Relaxed point defects in CH3PS3 (P21/c)

Each is one defect in a periodic cell, named by the atoms that it adds and removes. Nearby atoms may have rearranged, and its site needn't be the most stable one. Unless it was free, the lattice is the bulk crystal's, which may come from another functional.

B in place of one C atom (BC11H36P12S36, charge -1), loosely relaxed in r2SCAN+rVV10:
96
Lattice="2.7914 8.1206 -7.1231 -8.617 8.1206 -0.1671 5.8256 8.1206 7.2902" pbc="T T T"
S 0.211 10.635 -6.533
H 3.861 9.459 -5.387
H 0.181 13.698 -5.387
S -2.353 12.169 -5.079
S 2.891 11.726 -4.584
B 3.455 9.863 -4.325
S -4.649 14.707 -4.308
P -4.124 12.865 -4.108
H 2.426 9.332 -3.975
H -4.443 9.936 -3.682
H -1.403 14.441 -3.593
H 4.294 9.866 -3.46
P -1.708 11.503 -3.169
P -1.745 19.668 -3.159
H 0.203 6.863 -2.986
S -1.162 9.664 -2.967
H 0.186 14.961 -2.978
S -1.151 17.837 -2.921
C -0.688 6.268 -2.768
C -0.703 14.366 -2.756
S -0.109 4.568 -2.551
S -0.123 12.663 -2.558
S -3.48 12.178 -2.194
S 5.129 12.247 -2.036
H -1.163 6.631 -1.856
H 2.629 10.552 -1.84
H -6.054 10.714 -1.814
H -1.172 14.729 -1.84
S -3.724 8.129 -1.515
S -3.733 16.262 -1.49
S 4.871 16.241 -1.371
S -7.084 8.609 -1.219
S 1.519 8.609 -0.961
S 1.509 16.755 -1.034
C -6.554 10.312 -0.931
C 2.163 10.296 -0.887
C 2.098 18.452 -0.825
H 1.292 10.931 -0.698
S 2.574 5.61 -0.573
S 2.525 13.751 -0.611
H 1.21 19.053 -0.612
H 1.15 2.751 -0.547
P -5.509 7.477 -0.544
P 3.115 7.455 -0.372
P 3.091 15.586 -0.416
H -5.902 10.365 -0.055
H 2.871 10.408 -0.062
H -2.778 5.84 -0.032
H -2.781 13.978 -0.029
H 2.791 18.516 0.019
H 5.809 13.996 0.067
P -3.076 8.786 0.407
P -3.081 16.897 0.42
H -1.238 21.573 0.536
S -2.5 10.619 0.591
H -1.2 13.432 0.585
P 5.519 16.91 0.55
H -1.219 5.297 0.658
S -2.528 18.733 0.652
C -2.107 5.913 0.828
C -2.086 14.029 0.814
C 6.491 14.053 0.919
S -1.505 7.606 1.022
S -1.504 15.726 1.042
S 7.088 15.741 1.177
S -4.867 8.169 1.36
S 3.731 16.24 1.506
S 3.768 8.1 1.558
H -2.565 13.655 1.72
H 1.185 9.634 1.814
H 6.003 13.678 1.821
H 1.172 17.764 1.851
S -5.138 12.187 2.057
S 3.486 12.167 2.203
S 0.125 11.684 2.55
S 0.113 19.825 2.554
C 0.715 9.984 2.734
C 0.692 18.125 2.763
H -0.171 9.381 2.949
S 1.26 6.641 2.981
S 1.159 14.684 2.967
H -0.198 17.528 2.977
P 1.639 4.734 3.139
P 1.712 12.845 3.165
H -4.191 14.459 3.533
H 1.412 9.908 3.573
H 4.444 14.455 3.679
P 4.136 11.521 4.122
H -2.596 14.984 4.129
S 4.676 9.686 4.354
C -3.486 14.396 4.366
S -2.931 12.69 4.585
S 2.352 12.189 5.087
H -3.947 14.776 5.279
H -0.216 10.691 5.386
S -0.21 13.747 6.54

B in place of one C atom (BC11H36P12S36, charge +1), relaxed in r2SCAN+rVV10:
96
Lattice="2.7914 8.1206 -7.1231 -8.617 8.1206 -0.1671 5.8256 8.1206 7.2902" pbc="T T T"
S 0.325 10.688 -6.561
H 0.027 13.793 -5.395
S -2.377 12.174 -5
S 2.805 11.79 -4.335
S -4.749 14.676 -4.321
H 2.464 9.306 -4.104
P -4.202 12.833 -4.115
B 3.325 10.124 -4.029
H -4.16 17.987 -3.939
H -4.657 9.875 -3.586
H -1.438 14.404 -3.534
P -1.711 19.626 -3.222
P -1.823 11.501 -3.059
S -1.229 17.764 -3.018
H 0.177 14.891 -2.946
S -1.321 9.652 -2.835
C -0.644 6.306 -2.687
H 0.257 6.928 -2.694
C -0.74 14.351 -2.693
S -0.056 4.616 -2.444
S -0.241 12.638 -2.393
S -3.636 12.189 -2.171
S 5.235 12.289 -1.988
H -1.303 6.613 -1.872
H -1.19 14.785 -1.8
H 2.817 10.628 -1.519
S -3.814 16.264 -1.517
S -3.85 8.148 -1.449
H -6.34 10.89 -1.389
S 5 16.285 -1.432
S -7.116 8.663 -1.309
S 1.63 16.711 -0.999
S 1.489 8.724 -0.836
C 2.194 18.418 -0.807
C -6.911 10.323 -0.651
C 2.188 10.379 -0.662
H 1.333 11.06 -0.614
S 2.713 13.724 -0.617
H 1.286 19.005 -0.64
S 2.457 5.683 -0.527
H -8.151 8.217 -0.493
H 0.702 2.623 -0.368
P -5.511 7.382 -0.426
P 3.243 15.572 -0.432
P 3.063 7.506 -0.313
H -2.735 5.909 -0.054
H -2.852 13.973 -0.093
H 6.107 14.045 -0.042
H 2.852 18.515 0.062
H -6.386 10.279 0.308
H 2.769 10.458 0.262
P -3.069 16.903 0.371
H -0.913 21.672 0.425
P -3.218 8.866 0.489
H -1.27 13.39 0.483
P 5.648 16.965 0.472
S -2.474 18.729 0.566
S -2.727 10.714 0.657
C -2.13 14.02 0.727
H -1.246 5.44 0.805
C 6.787 14.106 0.812
C -2.172 6.018 0.878
S -1.484 15.699 0.903
S -1.634 7.727 1.114
S 7.277 15.821 1.102
S -5.024 8.137 1.462
S 3.934 16.23 1.475
S 3.809 8.134 1.579
H -2.589 13.68 1.656
H 6.316 13.702 1.71
H 1.12 9.61 1.843
H 1.442 17.827 1.939
S -5.222 12.213 2.019
S 3.641 12.23 2.229
S 0.249 11.781 2.458
S 0.093 19.772 2.475
H -0.162 17.448 2.635
C 0.717 18.095 2.711
C 0.733 10.062 2.756
S 1.327 14.762 2.938
S 1.204 6.679 3.004
H -0.173 9.54 3.075
P 1.831 12.909 3.132
P 1.717 4.836 3.254
H -4.134 14.412 3.499
H 1.478 10.007 3.554
H 4.669 14.515 3.64
H -2.453 14.857 3.856
P 4.226 11.571 4.157
C -3.327 14.315 4.229
S 4.77 9.718 4.349
S -2.822 12.586 4.399
S 2.402 12.207 5.058
H -3.648 14.717 5.191
H -0.088 10.643 5.415
S -0.356 13.739 6.556

B in place of one C atom (BC11H36P12S36, atomic moments summing to 0.7 μB), loosely relaxed in r2SCAN+rVV10:
96
Lattice="2.7914 8.1206 -7.1231 -8.617 8.1206 -0.1671 5.8256 8.1206 7.2902" pbc="T T T"
S 0.233 10.598 -6.511
H 3.439 9.34 -5.528
H 0.128 13.733 -5.459
S -2.336 12.167 -5.09
S 3.008 11.603 -4.758
B 3.498 9.859 -4.391
S -4.615 14.714 -4.286
P -4.088 12.87 -4.096
H -4.073 17.881 -3.985
H 2.531 9.291 -3.886
H -4.416 9.931 -3.668
H -1.298 14.428 -3.614
P -1.665 11.49 -3.187
P -1.698 19.641 -3.137
H 0.168 6.872 -2.98
S -1.163 9.64 -2.97
H 0.308 14.916 -3.008
S -1.107 17.819 -2.926
C -0.723 6.272 -2.775
C -0.59 14.332 -2.786
S -0.139 4.574 -2.562
S -0.037 12.619 -2.613
S -3.407 12.2 -2.193
S 5.092 12.162 -2.073
H -1.213 6.632 -1.869
H -1.042 14.685 -1.858
H 2.7 10.543 -1.788
H -5.987 10.668 -1.817
S -3.794 8.188 -1.477
S -3.697 16.235 -1.5
S 4.843 16.242 -1.351
S -7.137 8.686 -1.062
S 1.551 8.572 -1.025
S 1.491 16.754 -1.015
C 2.161 10.265 -0.882
C -6.531 10.376 -0.918
H 1.275 10.892 -0.757
C 2.094 18.448 -0.813
H 1.196 2.88 -0.64
S 2.613 5.577 -0.598
S 2.505 13.743 -0.598
H 1.21 19.056 -0.602
P -5.544 7.514 -0.472
P 3.136 7.427 -0.397
P 3.062 15.581 -0.39
H -2.769 5.897 -0.102
H 2.806 10.371 -0.005
H -5.904 10.484 -0.03
H -2.725 13.991 -0.007
H 2.784 18.511 0.033
H 5.773 13.956 0.051
P -3.098 8.831 0.43
P -3.085 16.912 0.418
H -1.238 5.341 0.622
S -2.515 10.658 0.635
H -1.144 13.486 0.646
P 5.499 16.883 0.572
S -2.571 18.763 0.615
H -1.31 21.503 0.585
C -2.126 5.957 0.781
C -2.047 14.067 0.848
C 6.423 14.001 0.929
S -1.515 7.643 1.002
S -1.498 15.775 1.068
S 7.045 15.677 1.189
S -4.864 8.19 1.424
S 3.748 8.108 1.522
S 3.708 16.237 1.525
H 1.176 9.677 1.827
H 5.892 13.643 1.812
H -2.532 13.696 1.752
H 1.206 17.798 1.859
S -5.083 12.213 2.055
S 3.44 12.177 2.216
S 0.087 11.699 2.587
S 0.139 19.839 2.604
C 0.698 10.005 2.751
C 0.722 18.137 2.776
S 1.13 6.549 2.951
H -0.182 9.39 2.955
S 1.135 14.699 3.001
H -0.167 17.532 2.972
P 1.726 4.724 3.133
P 1.675 12.857 3.201
H 1.395 9.925 3.59
H -4.218 14.461 3.56
H 4.421 14.46 3.662
P 4.097 11.53 4.135
H -2.633 14.998 4.172
S 4.645 9.69 4.342
C -3.524 14.409 4.404
S -2.948 12.713 4.65
S 2.33 12.2 5.115
H -0.215 10.678 5.398
H 4.619 6.671 5.476
S -0.276 13.801 6.598
